Relaxed structures: Fm-3m Au(111) on P21/c Pd7Se2(10-1)

15 cells of Au(111) on 2 of Pd7Se2(10-1), with [31-4] along [101]; the film is strained by +4.1% and +0.1% in the plane and −2.7% along its normal. The learned potential PET-MAD placed the film on the substrate, for up to three pairs of terminations. DFT then relaxed up to 6 Å on each side of the interface, with the rest of the substrate held and the rest of the film rigid, and the same atoms of each slab alone.

The interface (Au75Pd70Se20), relaxed in r2SCAN+rVV10:
165
Lattice="0 10.6619 0 -10.7283 0 0 0 0 35.84" pbc="T T F"
Se -6.822 5.776 6.736
Se -1.458 5.776 6.736
Pd -6.176 0.146 7.315
Pd -0.812 0.146 7.315
Pd -5.804 3.083 7.301
Pd -0.44 3.083 7.301
Pd -8.687 7.183 7.49
Pd -3.323 7.183 7.49
Se -9.392 9.567 7.542
Se -4.028 9.567 7.542
Pd -8.442 4.171 7.595
Pd -3.078 4.171 7.595
Pd -5.998 8.039 7.694
Pd -0.633 8.039 7.694
Pd -8.728 1.359 7.878
Pd -3.363 1.359 7.878
Pd -10.639 5.479 8.588
Pd -5.274 5.479 8.588
Se -6.604 1.714 9.113
Se -1.24 1.714 9.113
Pd -7.774 9.523 9.424
Pd -2.41 9.523 9.424
Pd -9.876 2.971 9.79
Pd -4.512 2.971 9.79
Pd -7.422 6.739 9.81
Pd -2.058 6.739 9.81
Pd -10.397 10.627 9.918
Pd -5.033 10.627 9.918
Pd -7.192 3.954 10.041
Pd -1.828 3.954 10.041
Pd -10.085 7.828 10.263
Pd -4.721 7.828 10.263
Se -9.258 5.247 10.589
Se -3.894 5.247 10.589
Pd -8.07 1.372 11.051
Pd -2.705 1.372 11.051
Se -6.776 8.417 11.517
Se -1.412 8.417 11.517
Pd -5.895 5.654 11.968
Pd -0.531 5.654 11.968
Pd -5.797 2.803 12.161
Pd -0.433 2.803 12.161
Pd -8.889 9.56 12.163
Pd -3.524 9.56 12.163
Pd -8.479 6.715 12.461
Pd -3.115 6.715 12.461
Pd -6.206 10.62 12.459
Pd -0.842 10.62 12.459
Pd -8.577 3.864 12.654
Pd -3.213 3.864 12.654
Se -9.526 1.186 12.992
Se -4.165 1.177 12.97
Pd -5.38 8.025 13.513
Pd -0.014 8.014 13.504
Se -6.495 4.386 13.982
Se -1.166 4.365 13.998
Pd -7.512 1.586 14.3
Pd -2.187 1.59 14.321
Pd -7.597 9.345 14.581
Pd -2.213 9.349 14.588
Pd -9.948 5.593 14.778
Pd -4.543 5.561 14.804
Pd -10.41 2.619 14.94
Pd -4.946 2.651 14.907
Pd -7.231 6.601 14.983
Pd -1.873 6.574 14.966
Pd -10.148 10.418 15.034
Pd -4.734 10.467 15.068
Se -3.98 7.873 15.528
Se -9.368 7.901 15.579
Pd -8.034 3.931 15.739
Pd -2.59 3.938 15.881
Se -6.884 0.267 16.293
Se -1.546 0.304 16.329
Pd -8.873 1.435 16.998
Pd -0.533 7.722 17.132
Pd -3.454 1.553 17.155
Pd -5.75 7.81 17.209
Pd -6.293 2.445 17.325
Pd -0.69 5.123 17.443
Pd -6.197 5.221 17.364
Pd -8.711 6.267 17.404
Pd -2.875 9.158 17.438
Pd -0.81 2.351 17.508
Pd -3.235 6.339 17.483
Pd -8.114 9.082 17.487
Se -4.23 3.866 17.643
Se -9.424 3.769 17.696
Pd -10.616 10.203 17.846
Pd -5.255 10.401 17.888
Au -7.53 3.982 19.624
Au -7.188 6.909 19.586
Au -4.282 7.962 19.611
Au -8.488 1.211 19.743
Au -1.405 8.57 19.724
Au -3.343 0.031 19.778
Au -2.815 2.829 19.754
Au -10.1 6.469 19.754
Au -5.646 1.766 19.874
Au -4.913 5.181 19.888
Au -2.098 5.738 19.852
Au -9.33 9.13 19.933
Au -0.628 0.898 19.975
Au -0.081 3.68 19.963
Au -6.608 9.626 19.966
Au -9.013 2.987 22.025
Au -8.354 5.753 21.971
Au -4.043 1.6 22.12
Au -6.183 3.701 22.064
Au -3.369 4.464 22.106
Au -5.567 6.645 22.098
Au -2.748 7.345 22.065
Au -10.605 7.998 22.14
Au -4.766 9.442 22.077
Au -1.903 10.136 22.125
Au -9.77 0.183 22.152
Au -6.941 0.829 22.152
Au -1.243 2.39 22.183
Au -0.493 5.234 22.173
Au -7.723 8.553 22.184
Au -5.309 0.397 24.401
Au -2.449 1.107 24.401
Au -10.316 1.818 24.401
Au -7.455 2.529 24.401
Au -4.594 3.24 24.401
Au -1.733 3.951 24.401
Au -9.601 4.662 24.401
Au -6.74 5.372 24.401
Au -3.879 6.083 24.401
Au -1.018 6.794 24.401
Au -8.886 7.505 24.401
Au -6.025 8.216 24.401
Au -3.164 8.926 24.401
Au -0.303 9.637 24.401
Au -8.17 10.348 24.401
Au -0.791 0.62 26.7
Au -8.658 1.331 26.7
Au -5.798 2.042 26.7
Au -2.937 2.753 26.7
Au -0.076 3.464 26.7
Au -7.943 4.174 26.7
Au -5.082 4.885 26.7
Au -2.221 5.596 26.7
Au -10.089 6.307 26.7
Au -7.228 7.018 26.7
Au -4.367 7.728 26.7
Au -1.506 8.439 26.7
Au -9.374 9.15 26.7
Au -6.513 9.861 26.7
Au -3.652 10.572 26.7
Au -9.86 0.139 29.05
Au -6.999 0.85 29.05
Au -4.138 1.561 29.05
Au -1.277 2.271 29.05
Au -9.144 2.982 29.05
Au -6.283 3.693 29.05
Au -3.423 4.404 29.05
Au -0.562 5.114 29.05
Au -8.429 5.825 29.05
Au -5.568 6.536 29.05
Au -2.707 7.247 29.05
Au -10.575 7.958 29.05
Au -7.714 8.668 29.05
Au -4.853 9.379 29.05
Au -1.992 10.09 29.05

The strained slab of Fm-3m Au(111) alone (Au75), relaxed in r2SCAN+rVV10:
75
Lattice="0 10.6619 0 -10.7283 0 0 0 0 22.4" pbc="T T F"
Au -0.738 0.649 6.623
Au -8.605 1.36 6.623
Au -5.745 2.07 6.623
Au -2.884 2.782 6.623
Au -0.024 3.493 6.623
Au -7.891 4.203 6.623
Au -5.031 4.913 6.623
Au -2.17 5.625 6.623
Au -10.037 6.336 6.623
Au -7.175 7.046 6.623
Au -4.314 7.756 6.623
Au -1.454 8.469 6.623
Au -9.32 9.178 6.623
Au -6.459 9.889 6.623
Au -3.599 10.6 6.623
Au -9.816 0.165 8.924
Au -6.956 0.876 8.924
Au -4.095 1.587 8.924
Au -1.234 2.298 8.924
Au -9.102 3.008 8.924
Au -6.241 3.719 8.924
Au -3.38 4.43 8.924
Au -0.519 5.141 8.924
Au -8.386 5.851 8.924
Au -5.525 6.562 8.924
Au -2.664 7.274 8.924
Au -10.532 7.984 8.924
Au -7.671 8.695 8.924
Au -4.81 9.405 8.924
Au -1.949 10.117 8.924
Au -5.302 0.393 11.199
Au -2.441 1.104 11.199
Au -10.309 1.815 11.199
Au -7.448 2.526 11.199
Au -4.587 3.236 11.199
Au -1.726 3.947 11.199
Au -9.594 4.658 11.199
Au -6.733 5.369 11.199
Au -3.872 6.08 11.199
Au -1.011 6.79 11.199
Au -8.878 7.501 11.199
Au -6.017 8.212 11.199
Au -3.157 8.923 11.199
Au -0.296 9.634 11.199
Au -8.163 10.344 11.199
Au -0.784 0.617 13.498
Au -8.651 1.328 13.498
Au -5.79 2.038 13.498
Au -2.929 2.749 13.498
Au -0.069 3.46 13.498
Au -7.936 4.171 13.498
Au -5.075 4.882 13.498
Au -2.214 5.592 13.498
Au -10.082 6.303 13.498
Au -7.221 7.014 13.498
Au -4.36 7.725 13.498
Au -1.499 8.436 13.498
Au -9.366 9.146 13.498
Au -6.505 9.857 13.498
Au -3.645 10.568 13.498
Au -9.852 0.136 15.848
Au -6.991 0.846 15.848
Au -4.13 1.557 15.848
Au -1.27 2.268 15.848
Au -9.137 2.979 15.848
Au -6.276 3.689 15.848
Au -3.415 4.4 15.848
Au -0.554 5.111 15.848
Au -8.422 5.822 15.848
Au -5.561 6.533 15.848
Au -2.7 7.243 15.848
Au -10.568 7.954 15.848
Au -7.707 8.665 15.848
Au -4.846 9.376 15.848
Au -1.985 10.087 15.848

The interface (Au75Pd70Se20), relaxed in r2SCAN+rVV10:
165
Lattice="0 10.6619 0 -10.7283 0 0 0 0 35.84" pbc="T T F"
Pd -8.044 9.741 6.709
Pd -2.68 9.741 6.709
Se -6.8 5.551 6.849
Se -1.436 5.551 6.849
Pd -5.691 0.225 7.489
Pd -0.327 0.225 7.489
Pd -5.83 3.059 7.468
Pd -0.465 3.059 7.468
Pd -8.774 6.923 7.548
Pd -3.41 6.923 7.548
Pd -6.194 7.893 7.684
Pd -0.83 7.893 7.684
Pd -8.524 4.13 7.766
Pd -3.16 4.13 7.766
Pd -8.63 1.439 8.051
Pd -3.266 1.439 8.051
Se -9.595 9.102 8.327
Se -4.231 9.102 8.327
Pd -10.71 5.46 8.826
Pd -5.345 5.46 8.826
Se -6.592 1.667 9.309
Se -1.228 1.667 9.309
Pd -7.504 9.672 9.69
Pd -2.14 9.672 9.69
Pd -9.894 2.951 9.983
Pd -4.529 2.951 9.983
Pd -7.52 6.809 9.972
Pd -2.156 6.809 9.972
Pd -10.252 0.069 10.209
Pd -4.888 0.069 10.209
Pd -7.209 3.951 10.22
Pd -1.845 3.951 10.22
Pd -10.149 7.844 10.468
Pd -4.785 7.844 10.468
Se -9.266 5.215 10.789
Se -3.902 5.215 10.789
Pd -8.036 1.434 11.305
Pd -2.671 1.434 11.305
Se -6.823 8.343 11.806
Se -1.459 8.343 11.806
Pd -5.895 5.654 12.18
Pd -0.531 5.654 12.18
Pd -5.797 2.803 12.373
Pd -0.433 2.803 12.373
Pd -8.889 9.56 12.375
Pd -3.524 9.56 12.375
Pd -8.479 6.715 12.673
Pd -3.115 6.715 12.673
Pd -6.206 10.62 12.671
Pd -0.842 10.62 12.671
Pd -8.57 3.839 12.88
Pd -3.228 3.842 12.908
Se -9.483 1.17 13.235
Se -4.13 1.171 13.26
Pd -0.001 8.044 13.72
Pd -5.353 8.061 13.741
Se -6.531 4.327 14.194
Se -1.152 4.325 14.17
Pd -7.534 1.451 14.767
Pd -2.19 1.465 14.786
Pd -7.623 9.331 14.85
Pd -9.852 5.484 14.859
Pd -4.544 5.55 14.903
Pd -2.292 9.34 14.86
Pd -10.286 2.621 15.126
Pd -7.188 6.58 15.123
Pd -1.855 6.599 15.072
Pd -4.984 2.634 15.207
Pd -10.191 10.417 15.257
Pd -4.877 10.461 15.358
Se -9.343 7.747 15.699
Se -4.017 7.796 15.795
Pd -2.621 4.008 16.011
Pd -7.919 3.942 16.102
Se -1.404 0.04 16.749
Se -6.896 0.036 16.803
Pd -0.62 8.173 17.202
Pd -0.539 5.397 17.257
Pd -5.999 8.278 17.284
Pd -9.09 1.249 17.385
Pd -3.669 1.348 17.446
Pd -1.066 2.352 17.474
Pd -5.922 5.532 17.5
Se -4.375 3.7 17.584
Pd -8.627 6.299 17.576
Pd -3.048 6.442 17.629
Pd -8.724 9.153 17.63
Pd -3.273 9.31 17.62
Pd -6.426 2.28 17.688
Se -9.693 3.637 17.67
Au -10.327 10.388 19.624
Au -7.005 6.939 19.711
Au -9.935 7.579 19.673
Au -1.967 8.116 19.744
Au -2.467 0.275 19.791
Au -5.274 0.999 19.822
Au -3.142 3.083 19.814
Au -1.398 5.323 19.795
Au -4.803 8.833 19.81
Au -8.18 1.799 19.91
Au -6.392 4.05 19.867
Au -9.154 4.825 19.927
Au -4.272 6.024 19.95
Au -7.497 9.709 19.939
Au -0.368 2.412 20.052
Au -4.978 2.757 22.064
Au -2.869 4.816 22.128
Au -8.569 6.362 22.107
Au -0.686 6.976 22.083
Au -3.503 7.683 22.137
Au -9.28 9.103 22.083
Au -1.322 9.789 22.067
Au -4.181 10.495 22.118
Au -6.994 0.619 22.174
Au -9.891 1.224 22.176
Au -2.132 1.945 22.168
Au -7.885 3.448 22.162
Au -0.005 4.174 22.165
Au -5.782 5.564 22.177
Au -6.372 8.39 22.154
Au -8.751 0.086 24.417
Au -0.884 0.796 24.417
Au -3.745 1.507 24.417
Au -6.606 2.218 24.417
Au -9.467 2.929 24.417
Au -1.599 3.639 24.417
Au -4.46 4.35 24.417
Au -7.321 5.061 24.417
Au -10.182 5.772 24.417
Au -2.314 6.483 24.417
Au -5.175 7.193 24.417
Au -8.036 7.904 24.417
Au -0.169 8.615 24.417
Au -3.03 9.326 24.417
Au -5.891 10.037 24.417
Au -2.542 0.309 26.715
Au -5.403 1.02 26.715
Au -8.263 1.731 26.715
Au -0.396 2.442 26.715
Au -3.257 3.152 26.715
Au -6.118 3.863 26.715
Au -8.979 4.574 26.715
Au -1.111 5.285 26.715
Au -3.972 5.996 26.715
Au -6.833 6.706 26.715
Au -9.694 7.417 26.715
Au -1.826 8.128 26.715
Au -4.687 8.839 26.715
Au -7.548 9.55 26.715
Au -10.409 10.26 26.715
Au -7.062 0.539 29.065
Au -9.923 1.249 29.065
Au -2.056 1.96 29.065
Au -4.917 2.671 29.065
Au -7.777 3.382 29.065
Au -10.638 4.093 29.065
Au -2.771 4.803 29.065
Au -5.632 5.514 29.065
Au -8.493 6.225 29.065
Au -0.625 6.936 29.065
Au -3.486 7.646 29.065
Au -6.347 8.357 29.065
Au -9.208 9.068 29.065
Au -1.34 9.779 29.065
Au -4.201 10.49 29.065

The interface (Au75Pd70Se20), relaxed in r2SCAN+rVV10:
165
Lattice="0 10.6619 0 -10.7283 0 0 0 0 35.84" pbc="T T F"
Se -9.29 9.539 6.835
Se -3.926 9.539 6.835
Pd -6.073 0.18 6.875
Pd -0.709 0.18 6.875
Pd -5.782 3.104 6.887
Pd -0.418 3.104 6.887
Pd -8.637 7.218 7.108
Pd -3.273 7.218 7.108
Pd -8.212 4.516 7.266
Pd -2.848 4.516 7.266
Pd -5.922 8.153 7.428
Pd -0.558 8.153 7.428
Pd -8.739 1.301 7.481
Pd -3.375 1.301 7.481
Pd -10.672 5.524 8.004
Pd -5.308 5.524 8.004
Se -6.617 1.747 8.646
Se -1.252 1.747 8.646
Pd -7.887 9.486 8.898
Pd -2.523 9.486 8.898
Pd -9.839 3.053 9.306
Pd -4.475 3.053 9.306
Pd -7.359 6.68 9.323
Pd -1.995 6.68 9.323
Pd -10.435 0.003 9.494
Pd -5.071 0.003 9.494
Pd -7.155 3.958 9.629
Pd -1.791 3.958 9.629
Pd -10.057 7.8 9.828
Pd -4.693 7.8 9.828
Se -9.291 5.308 10.035
Se -3.927 5.308 10.035
Pd -8.089 1.37 10.573
Pd -2.724 1.37 10.573
Se -6.787 8.435 10.999
Se -1.423 8.435 10.999
Pd -5.869 5.641 11.553
Pd -0.505 5.641 11.553
Pd -5.797 2.803 11.681
Pd -0.433 2.803 11.681
Pd -8.889 9.56 11.683
Pd -3.524 9.56 11.683
Pd -8.479 6.715 11.981
Pd -3.115 6.715 11.981
Pd -6.206 10.62 11.979
Pd -0.842 10.62 11.979
Pd -8.577 3.864 12.174
Pd -3.213 3.864 12.174
Se -9.505 1.175 12.549
Se -4.141 1.175 12.549
Pd -0.112 7.955 12.942
Pd -5.441 8.013 12.955
Se -6.482 4.386 13.54
Se -1.142 4.293 13.601
Pd -7.498 1.744 13.78
Pd -2.1 1.744 13.863
Se -8.657 8.352 13.973
Se -3.291 8.346 14.07
Pd -9.837 5.516 14.278
Pd -4.423 5.56 14.297
Pd -7.152 6.551 14.543
Pd -4.89 2.793 14.617
Pd -1.79 6.501 14.604
Pd -1.317 9.731 14.591
Pd -10.314 2.618 14.655
Pd -6.779 9.747 14.682
Pd -9.506 10.629 14.779
Pd -4.135 0.036 14.982
Pd -7.928 3.933 15.445
Pd -2.513 3.926 15.621
Pd -10.226 7.945 15.727
Se -6.324 1.154 15.843
Pd -4.926 8.016 15.797
Se -1.894 0.786 16.177
Pd -5.866 5.459 16.8
Pd -8.69 1.473 16.941
Pd -0.49 5.423 16.977
Pd -8.55 6.246 17.05
Pd -8.293 9.446 17.086
Pd -3.156 6.474 17.166
Pd -0.673 2.569 17.277
Pd -3.733 1.7 17.438
Se -9.295 3.885 17.426
Se -6.644 7.727 17.444
Se -1.153 7.832 17.424
Pd -0.115 10.295 17.413
Se -3.983 4.168 17.503
Pd -2.987 9.504 17.459
Pd -5.676 10.229 17.528
Pd -6.355 2.856 17.55
Au -7.324 0.811 19.433
Au -10.102 1.392 19.564
Au -3.735 7.866 19.627
Au -9.336 9.263 19.622
Au -2.166 2.186 19.713
Au -7.885 3.66 19.737
Au -0.181 4.284 19.673
Au -2.863 5.157 19.723
Au -5.793 5.69 19.707
Au -4.243 0.064 19.77
Au -8.591 6.465 19.785
Au -0.616 7.126 19.796
Au -6.473 8.724 19.831
Au -1.496 10.024 19.82
Au -5.04 2.768 19.904
Au -8.809 0.284 21.935
Au -9.587 3.085 21.947
Au -0.902 1.002 22.029
Au -6.77 2.373 22.014
Au -1.696 3.833 22.014
Au -4.532 4.541 22.023
Au -7.386 5.238 22.05
Au -10.256 5.913 22.033
Au -2.391 6.688 22.008
Au -5.254 7.36 22.009
Au -8.121 8.115 22.038
Au -0.197 8.821 22.022
Au -3.123 9.455 22.034
Au -5.983 10.289 22.017
Au -3.76 1.666 22.074
Au -2.598 0.484 24.303
Au -5.459 1.195 24.303
Au -8.32 1.906 24.303
Au -0.452 2.616 24.303
Au -3.313 3.327 24.303
Au -6.174 4.038 24.303
Au -9.035 4.749 24.303
Au -1.168 5.46 24.303
Au -4.028 6.17 24.303
Au -6.889 6.881 24.303
Au -9.75 7.592 24.303
Au -1.883 8.303 24.303
Au -4.744 9.014 24.303
Au -7.604 9.724 24.303
Au -10.465 10.435 24.303
Au -7.117 0.708 26.602
Au -9.977 1.419 26.602
Au -2.11 2.129 26.602
Au -4.971 2.84 26.602
Au -7.832 3.551 26.602
Au -10.693 4.262 26.602
Au -2.825 4.973 26.602
Au -5.686 5.683 26.602
Au -8.547 6.394 26.602
Au -0.68 7.105 26.602
Au -3.541 7.816 26.602
Au -6.401 8.527 26.602
Au -9.262 9.237 26.602
Au -1.395 9.948 26.602
Au -4.256 10.659 26.602
Au -8.776 0.226 28.952
Au -0.909 0.937 28.952
Au -3.77 1.648 28.952
Au -6.631 2.359 28.952
Au -9.492 3.07 28.952
Au -1.624 3.78 28.952
Au -4.485 4.491 28.952
Au -7.346 5.202 28.952
Au -10.207 5.913 28.952
Au -2.339 6.623 28.952
Au -5.2 7.334 28.952
Au -8.061 8.045 28.952
Au -0.194 8.756 28.952
Au -3.054 9.467 28.952
Au -5.915 10.177 28.952
